Relaxed structures: Fdd2 PdF4(100) on P42/mnm SnO2(101)

2 cells of PdF4(100) on 2 of SnO2(101), with [001] along [10-1]; the film is strained by +2.6% and +0.7% in the plane and −1.2% along its normal. The learned potential PET-MAD placed the film on the substrate, for up to three pairs of terminations. DFT then relaxed up to 6 Å on each side of the interface, with the rest of the substrate held and the rest of the film rigid, and the same atoms of each slab alone.

The interface (80 F, 56 O, 20 Pd and 28 Sn atoms), relaxed in r2SCAN+rVV10:
184
Lattice="0 5.7317 0 -9.5039 0 0 0 0 56" pbc="T T F"
O -8.627 0.989 7.558
O -3.876 0.989 7.558
O -8.009 3.851 7.557
O -3.257 3.851 7.557
Sn -7.309 2.227 8.43
Sn -2.557 2.227 8.43
Sn -9.322 5.092 8.431
Sn -4.57 5.092 8.431
O -6.218 0.513 9.129
O -1.466 0.513 9.129
O -5.663 3.379 9.131
O -0.911 3.379 9.131
O -8.049 2.027 10.312
O -3.297 2.027 10.312
O -8.584 4.892 10.313
O -3.832 4.892 10.313
Sn -7.097 0.357 11.038
Sn -2.345 0.357 11.038
Sn -4.784 3.222 11.038
Sn -0.032 3.222 11.038
O -5.679 1.568 11.859
O -0.927 1.568 11.859
O -6.204 4.433 11.857
O -1.452 4.433 11.857
O -8.052 0.232 12.886
O -3.3 0.232 12.886
O -8.58 3.098 12.886
O -3.828 3.098 12.886
Sn -4.752 1.436 13.698
Sn 0 1.436 13.698
Sn -7.128 4.302 13.698
Sn -2.376 4.302 13.698
O -6.204 2.64 14.51
O -1.452 2.64 14.51
O -5.676 5.506 14.51
O -0.923 5.506 14.51
O -8.58 1.306 15.543
O -3.828 1.306 15.543
O -8.052 4.172 15.543
O -3.3 4.172 15.543
Sn -7.128 2.51 16.355
Sn -2.376 2.51 16.355
Sn -4.752 5.376 16.355
Sn 0 5.376 16.355
O -6.204 0.848 17.167
O -1.452 0.848 17.167
O -5.676 3.714 17.167
O -0.923 3.714 17.167
O -8.052 2.38 18.2
O -3.3 2.38 18.2
O -8.58 5.246 18.2
O -3.828 5.246 18.2
Sn -7.128 0.718 19.012
Sn -2.376 0.718 19.012
Sn -4.752 3.584 19.012
Sn 0 3.584 19.012
O -5.676 1.922 19.824
O -0.923 1.922 19.824
O -6.204 4.788 19.824
O -1.452 4.788 19.824
O -3.366 0.547 20.827
O -8.055 0.57 20.826
O -3.807 3.409 20.844
O -8.539 3.457 20.811
Sn -9.465 1.836 21.623
Sn -4.743 1.787 21.715
Sn -2.43 4.648 21.673
Sn -7.099 4.671 21.658
O -1.023 0.227 22.366
O -6.173 3.033 22.494
O -5.729 0.177 22.601
O -1.318 3.103 22.571
O -8.464 1.54 23.37
O -8.148 4.465 23.392
O -3.715 1.591 23.501
O -3.36 4.423 23.5
Sn -0.059 5.695 24.095
Sn -7.201 2.857 24.303
Sn -2.293 2.829 24.377
Sn -4.751 5.698 24.425
O -1.229 1.296 25.178
O -5.895 4.163 25.246
O -5.982 1.524 25.33
O -1.167 4.428 25.284
F -8.48 2.939 25.721
F -8.539 0.051 25.869
F -3.624 0.063 25.948
F -3.559 2.918 25.932
Pd -5.33 2.815 26.694
Pd -0.75 5.729 26.792
F -6.995 2.843 27.731
F -2.32 0.045 27.943
F -4.75 1.54 27.934
F 0 1.475 27.934
F -4.707 4.275 27.94
F -7.078 0.135 27.977
F -0.052 4.475 27.976
F -2.272 3.012 28.051
Pd -7.854 1.466 28.993
Pd -3.117 4.308 29.062
F -3.947 0.09 30.084
F -8.689 2.973 30.061
F -8.643 0.27 30.151
F -6.302 1.553 30.162
F -1.543 1.644 30.234
F -3.896 3.061 30.175
F -1.569 4.431 30.224
F -6.298 4.515 30.22
Pd -5.482 0.063 31.268
Pd -0.721 2.928 31.27
F -4.638 1.574 32.328
F -9.39 4.439 32.328
F -7.018 0.141 32.438
F -2.391 0.217 32.396
F -9.478 1.638 32.356
F -2.267 3.007 32.438
F -7.143 3.083 32.396
F -4.726 4.504 32.356
Pd -3.097 1.51 33.516
Pd -7.849 4.376 33.516
F -8.66 0.143 34.592
F -3.841 0.202 34.599
F -3.908 3.009 34.592
F -8.593 3.067 34.599
F -6.23 1.632 34.693
F -1.533 1.56 34.679
F -6.285 4.426 34.679
F -1.478 4.498 34.693
Pd -0.707 0.067 35.764
Pd -5.459 2.932 35.764
F -9.39 1.574 36.823
F -4.638 4.439 36.823
F -2.267 0.141 36.933
F -7.143 0.217 36.891
F -4.726 1.638 36.852
F -7.018 3.007 36.933
F -2.391 3.083 36.891
F -9.478 4.504 36.852
Pd -7.849 1.51 38.011
Pd -3.097 4.376 38.011
F -3.908 0.143 39.087
F -8.593 0.202 39.094
F -8.66 3.009 39.087
F -3.841 3.067 39.094
F -6.285 1.56 39.174
F -1.478 1.632 39.188
F -1.533 4.426 39.174
F -6.23 4.498 39.188
Pd -5.459 0.067 40.259
Pd -0.707 2.932 40.259
F -9.478 1.638 41.346
F -4.638 1.574 41.318
F -9.39 4.439 41.318
F -4.726 4.504 41.346
F -7.018 0.141 41.428
F -2.391 0.217 41.386
F -2.267 3.007 41.428
F -7.143 3.083 41.386
Pd -3.097 1.51 42.506
Pd -7.849 4.376 42.506
F -8.643 0.144 43.6
F -3.897 0.241 43.574
F -3.892 3.009 43.6
F -8.649 3.107 43.574
F -1.546 1.564 43.673
F -6.298 4.43 43.673
F -6.257 1.643 43.782
F -1.505 4.508 43.782
Pd -0.692 0.106 44.777
Pd -5.444 2.972 44.777
F -9.385 1.649 45.747
F -4.633 4.514 45.747
F -4.611 1.75 45.885
F -9.363 4.616 45.885
F -2.223 0.222 45.963
F -6.975 3.088 45.963
F -7.018 0.328 46.296
F -2.266 3.194 46.296
Pd -7.922 1.715 47.091
Pd -3.17 4.581 47.091
F -8.953 0.689 48.212
F -4.201 3.554 48.212
F -6.662 1.977 48.413
F -1.91 4.843 48.413

The strained slab of Fdd2 PdF4(100) alone (80 F and 20 Pd atoms), relaxed in r2SCAN+rVV10:
100
Lattice="0 5.7317 0 -9.5039 0 0 0 0 38.4" pbc="T T F"
F -9.028 0.544 7.705
F -4.277 3.41 7.705
F -6.557 2.098 7.907
F -1.805 4.964 7.907
Pd -0.789 0.285 9.021
Pd -5.541 3.15 9.021
F -4.644 1.771 9.82
F -9.396 4.637 9.82
F -9.343 1.665 10.127
F -4.591 4.532 10.127
F -6.983 0.316 10.207
F -2.231 3.181 10.207
F -2.251 0.207 10.36
F -7.003 3.073 10.361
Pd -7.822 1.534 11.322
Pd -3.071 4.4 11.321
F -8.646 0.191 12.295
F -3.894 3.057 12.295
F -3.93 0.119 12.414
F -8.682 2.985 12.415
F -6.28 1.557 12.504
F -1.52 1.665 12.518
F -1.528 4.422 12.504
F -6.272 4.531 12.518
Pd -5.471 0.066 13.592
Pd -0.719 2.932 13.592
F -4.633 1.574 14.647
F -9.384 4.44 14.647
F -2.386 0.218 14.716
F -9.473 1.638 14.676
F -7.138 3.084 14.716
F -4.721 4.504 14.676
F -7.013 0.141 14.758
F -2.261 3.007 14.758
Pd -3.091 1.511 15.835
Pd -7.843 4.377 15.835
F -8.655 0.143 16.911
F -3.835 0.202 16.919
F -3.903 3.009 16.911
F -8.588 3.067 16.919
F -6.225 1.632 17.013
F -1.528 1.56 16.998
F -6.28 4.426 16.998
F -1.473 4.498 17.013
Pd -0.701 0.067 18.084
Pd -5.454 2.932 18.084
F -9.384 1.574 19.142
F -4.633 4.44 19.142
F -7.138 0.218 19.211
F -4.721 1.638 19.171
F -2.386 3.084 19.211
F -9.473 4.504 19.171
F -2.261 0.141 19.253
F -7.013 3.007 19.253
Pd -7.843 1.511 20.33
Pd -3.091 4.377 20.33
F -3.903 0.143 21.406
F -8.588 0.202 21.413
F -8.655 3.009 21.406
F -3.835 3.067 21.413
F -6.28 1.56 21.493
F -1.473 1.632 21.508
F -1.528 4.426 21.493
F -6.225 4.498 21.508
Pd -5.454 0.067 22.579
Pd -0.701 2.932 22.579
F -4.633 1.574 23.637
F -9.384 4.44 23.637
F -7.013 0.141 23.748
F -2.386 0.218 23.706
F -9.473 1.638 23.666
F -2.261 3.007 23.748
F -7.138 3.084 23.706
F -4.721 4.504 23.666
Pd -3.091 1.511 24.825
Pd -7.843 4.377 24.825
F -8.638 0.144 25.92
F -3.892 0.241 25.893
F -3.886 3.01 25.92
F -8.644 3.107 25.893
F -1.541 1.564 25.992
F -6.293 4.43 25.992
F -6.252 1.643 26.101
F -1.5 4.509 26.101
Pd -0.687 0.106 27.097
Pd -5.439 2.972 27.097
F -9.379 1.649 28.067
F -4.627 4.514 28.067
F -4.605 1.75 28.204
F -9.357 4.616 28.204
F -2.218 0.222 28.282
F -6.969 3.088 28.282
F -7.012 0.328 28.615
F -2.26 3.194 28.615
Pd -7.917 1.716 29.411
Pd -3.165 4.581 29.411
F -8.948 0.689 30.531
F -4.196 3.554 30.531
F -6.657 1.978 30.733
F -1.905 4.843 30.733
